Relaxed structures: Pm-3m Na3OCl(100) on Fd-3m Si(100)

4 cells of Na3OCl(100) on 5 of Si(100), with [001] along [01-3]; the film is strained by −3.1% and −3.1% in the plane and +1.5% along its normal. The learned potential PET-MAD placed the film on the substrate, for up to three pairs of terminations. DFT then relaxed up to 6 Å on each side of the interface, with the rest of the substrate held and the rest of the film rigid, and the same atoms of each slab alone.

The interface (20 Cl, 10 H, 60 Na, 20 O and 85 Si atoms), relaxed in r2SCAN+rVV10:
195
Lattice="3.8403 7.6806 0 -7.6806 3.8403 0 0 0 60.48" pbc="T T F"
H -1.918 1.659 7.446
H -5.758 5.5 7.446
H -1.918 5.5 7.446
H 1.923 5.5 7.446
H -1.918 9.34 7.446
H -5.766 3.691 8.596
H -1.926 3.691 8.596
H -5.766 7.531 8.596
H -1.926 7.531 8.596
H 1.915 7.531 8.596
Si -1.92 2.223 8.82
Si -5.761 6.063 8.82
Si -1.92 6.063 8.82
Si 1.92 6.063 8.82
Si -1.92 9.904 8.82
Si -0.001 1.895 10.111
Si -3.842 5.736 10.111
Si -0.001 5.736 10.111
Si -3.842 9.576 10.111
Si -0.001 9.576 10.111
Si -3.84 3.818 11.467
Si 0 3.818 11.467
Si -3.84 7.658 11.467
Si 0 7.658 11.467
Si -3.84 11.498 11.467
Si -5.761 3.842 12.823
Si -1.921 3.842 12.823
Si 1.92 3.842 12.823
Si -1.921 7.683 12.823
Si 1.92 7.683 12.823
Si -1.92 1.92 14.178
Si -5.76 5.76 14.178
Si -1.92 5.76 14.178
Si 1.92 5.76 14.178
Si -1.92 9.601 14.178
Si -3.84 1.92 15.536
Si 0 1.92 15.536
Si -3.84 5.76 15.536
Si 0 5.76 15.536
Si -3.84 9.601 15.536
Si 0 0 16.893
Si -3.84 3.84 16.893
Si 0 3.84 16.893
Si -3.84 7.681 16.893
Si 0 7.681 16.893
Si -5.76 3.84 18.251
Si -1.92 3.84 18.251
Si 1.92 3.84 18.251
Si -1.92 7.681 18.251
Si 1.92 7.681 18.251
Si -1.92 1.92 19.609
Si -5.76 5.76 19.609
Si -1.92 5.76 19.609
Si 1.92 5.76 19.609
Si -1.92 9.601 19.609
Si -3.84 1.92 20.967
Si 0 1.92 20.967
Si -3.84 5.76 20.967
Si 0 5.76 20.967
Si -3.84 9.601 20.967
Si 0 0 22.324
Si -3.84 3.84 22.324
Si 0 3.84 22.324
Si -3.84 7.681 22.324
Si 0 7.681 22.324
Si -5.76 3.84 23.682
Si -1.92 3.84 23.682
Si 1.92 3.84 23.682
Si -1.92 7.681 23.682
Si 1.92 7.681 23.682
Si -1.92 1.92 25.04
Si -5.76 5.76 25.04
Si -1.92 5.76 25.04
Si 1.92 5.76 25.04
Si -1.92 9.601 25.04
Si 0 1.948 26.44
Si -0.018 5.717 26.391
Si -3.837 5.831 26.391
Si -0.007 9.532 26.386
Si -3.821 9.64 26.388
Si -3.849 3.84 27.612
Si -7.67 3.851 27.782
Si -0.014 3.868 27.85
Si -0.069 7.587 27.768
Si -3.811 7.771 27.786
Si -5.661 3.844 29.071
Si -2.064 3.908 29.122
Si 1.879 7.534 29.054
Si 1.974 4.008 29.163
Si -1.942 7.66 29.272
Si -2.517 1.832 30.188
Si -5.259 5.812 30.315
Si -1.102 9.652 30.412
Si -2.869 5.738 30.529
Si 1.915 5.84 30.681
Na -0.05 3.192 31.109
Na -0.079 0.238 31.362
O -1.808 1.746 31.68
Na -3.094 8.345 31.964
O -1.359 9.76 32.078
O -2.659 5.69 32.195
Na -0.4 5.797 32.477
Na -4.867 4.271 32.615
Na 0.4 8.452 32.728
Na -5.575 7.631 32.785
Na -1.999 3.543 32.908
O 0.063 3.856 33.18
Na -3.073 5.804 35.043
Cl -0.384 6.991 35.035
Na 2.544 7.503 35.11
Cl -4.125 8.482 35.072
Na -1.484 9.561 35.116
Na 0.406 3.486 35.181
Cl -6.13 4.592 35.154
Cl -2.589 2.7 35.316
Na -0.425 1.807 37.372
Na -4.266 3.728 37.372
O 0.535 3.728 37.372
Na -1.386 4.688 37.372
O -3.306 5.648 37.372
Na 1.495 5.648 37.372
Na -5.226 6.608 37.372
Na -2.346 7.568 37.372
O 2.455 7.568 37.372
Na 0.535 8.528 37.372
O -1.386 9.488 37.372
Na -3.306 10.448 37.372
Cl -2.345 2.767 39.621
Na 0.535 3.728 39.621
Cl -6.186 4.688 39.621
Na -3.306 5.648 39.621
Cl -0.425 6.608 39.621
Na 2.455 7.568 39.621
Cl -4.266 8.528 39.621
Na -1.386 9.488 39.621
Na -0.425 1.807 41.869
Na -4.266 3.728 41.869
O 0.535 3.728 41.869
Na -1.386 4.688 41.869
O -3.306 5.648 41.869
Na 1.495 5.648 41.869
Na -5.226 6.608 41.869
Na -2.346 7.568 41.869
O 2.455 7.568 41.869
Na 0.535 8.528 41.869
O -1.386 9.488 41.869
Na -3.306 10.448 41.869
Cl -2.345 2.767 44.118
Na 0.535 3.728 44.118
Cl -6.186 4.688 44.118
Na -3.306 5.648 44.118
Cl -0.425 6.608 44.118
Na 2.455 7.568 44.118
Cl -4.266 8.528 44.118
Na -1.386 9.488 44.118
Na -0.425 1.807 46.366
Na -4.266 3.728 46.366
O 0.535 3.728 46.366
Na -1.386 4.688 46.366
O -3.306 5.648 46.366
Na 1.495 5.648 46.366
Na -5.226 6.608 46.366
Na -2.346 7.568 46.366
O 2.455 7.568 46.366
Na 0.535 8.528 46.366
O -1.386 9.488 46.366
Na -3.306 10.448 46.366
Cl -2.347 2.769 48.603
Na 0.53 3.721 48.606
Cl -6.187 4.689 48.603
Na -3.311 5.641 48.606
Cl -0.427 6.61 48.603
Na 2.45 7.561 48.606
Cl -4.267 8.53 48.603
Na -1.39 9.481 48.606
Na -0.431 1.811 50.838
Na -4.271 3.732 50.838
Na -1.38 4.697 50.844
Na 1.49 5.652 50.838
Na -5.221 6.617 50.844
Na -2.351 7.572 50.838
Na 0.54 8.537 50.844
Na -3.301 10.458 50.844
O 0.538 3.727 50.851
O -3.303 5.647 50.851
O 2.458 7.567 50.851
O -1.383 9.488 50.851
Cl -2.349 2.763 52.982
Cl -6.189 4.684 52.982
Cl -0.429 6.604 52.982
Cl -4.269 8.524 52.982
Na 0.534 3.728 53.06
Na -3.306 5.648 53.06
Na 2.454 7.568 53.06
Na -1.386 9.488 53.06

The strained slab of Pm-3m Na3OCl(100) alone (20 Cl, 60 Na and 20 O atoms), relaxed in r2SCAN+rVV10:
100
Lattice="3.8403 7.6806 0 -7.6806 3.8403 0 0 0 33.6" pbc="T T F"
Na -0.122 1.745 6.67
Na -4.677 4.014 6.691
Na -1.614 4.442 6.704
Na 1.089 5.939 6.692
Na -5.102 7.069 6.718
Na -2.046 7.5 6.651
Na 0.647 8.99 6.741
Na -3.541 10.207 6.695
O 0.481 3.841 6.77
O -3.36 5.757 6.763
O 2.398 7.687 6.767
O -1.45 9.598 6.764
Cl -2.421 2.9 9.033
Na 0.473 3.84 9.011
Cl -6.233 4.794 9.02
Na -3.36 5.745 9.007
Cl -0.479 6.738 9.017
Na 2.411 7.668 9.01
Cl -4.339 8.662 9.028
Na -1.455 9.59 9.008
Na -0.48 1.923 11.261
Na -4.32 3.844 11.261
O 0.48 3.844 11.261
Na -1.44 4.804 11.261
O -3.36 5.764 11.261
Na 1.44 5.764 11.261
Na -5.28 6.724 11.261
Na -2.4 7.684 11.261
O 2.4 7.684 11.261
Na 0.48 8.644 11.261
O -1.44 9.604 11.261
Na -3.36 10.564 11.261
Cl -2.4 2.883 13.509
Na 0.48 3.844 13.509
Cl -6.24 4.804 13.509
Na -3.36 5.764 13.509
Cl -0.48 6.724 13.509
Na 2.4 7.684 13.509
Cl -4.32 8.644 13.509
Na -1.44 9.604 13.509
Na -0.48 1.923 15.758
Na -4.32 3.844 15.758
O 0.48 3.844 15.758
Na -1.44 4.804 15.758
O -3.36 5.764 15.758
Na 1.44 5.764 15.758
Na -5.28 6.724 15.758
Na -2.4 7.684 15.758
O 2.4 7.684 15.758
Na 0.48 8.644 15.758
O -1.44 9.604 15.758
Na -3.36 10.564 15.758
Cl -2.4 2.883 18.006
Na 0.48 3.844 18.006
Cl -6.24 4.804 18.006
Na -3.36 5.764 18.006
Cl -0.48 6.724 18.006
Na 2.4 7.684 18.006
Cl -4.32 8.644 18.006
Na -1.44 9.604 18.006
Na -0.48 1.923 20.255
Na -4.32 3.844 20.255
O 0.48 3.844 20.255
Na -1.44 4.804 20.255
O -3.36 5.764 20.255
Na 1.44 5.764 20.255
Na -5.28 6.724 20.255
Na -2.4 7.684 20.255
O 2.4 7.684 20.255
Na 0.48 8.644 20.255
O -1.44 9.604 20.255
Na -3.36 10.564 20.255
Cl -2.401 2.885 22.492
Na 0.475 3.837 22.494
Cl -6.242 4.805 22.492
Na -3.365 5.757 22.494
Cl -0.481 6.726 22.492
Na 2.396 7.677 22.494
Cl -4.322 8.646 22.492
Na -1.445 9.597 22.494
Na -0.485 1.927 24.727
Na -4.325 3.847 24.727
O 0.483 3.843 24.739
Na -1.435 4.813 24.732
O -3.357 5.763 24.739
Na 1.435 5.768 24.727
Na -5.275 6.733 24.732
Na -2.405 7.688 24.727
O 2.403 7.684 24.739
Na 0.485 8.653 24.732
O -1.437 9.604 24.739
Na -3.355 10.574 24.732
Cl -2.403 2.879 26.87
Na 0.48 3.844 26.949
Cl -6.243 4.8 26.87
Na -3.361 5.764 26.949
Cl -0.483 6.72 26.87
Na 2.4 7.684 26.949
Cl -4.323 8.64 26.87
Na -1.44 9.604 26.949
